Relaxed structures from a DFT study of the gas-phase protolysis IrF6 + HCl → IrClF5 + HF

They can include metastable forms and fragments. Learned potentials proposed many of the starting structures.

An intermediate (1 Cl, 6 F, 1 H and 1 Ir atoms, quartet), relaxed in ωB97X-D3(BJ):
9
pbc="F F F"
Ir -0.394 -0.349 -0.493
F 1.396 -0.737 0.119
F 0.317 0.82 -1.71
F -0.346 -1.772 -1.651
F -0.425 1.268 0.835
F -1.043 -1.349 0.897
F -2.125 0.049 -1.064
Cl 2.157 0.795 1.769
H 0.464 1.275 1.298
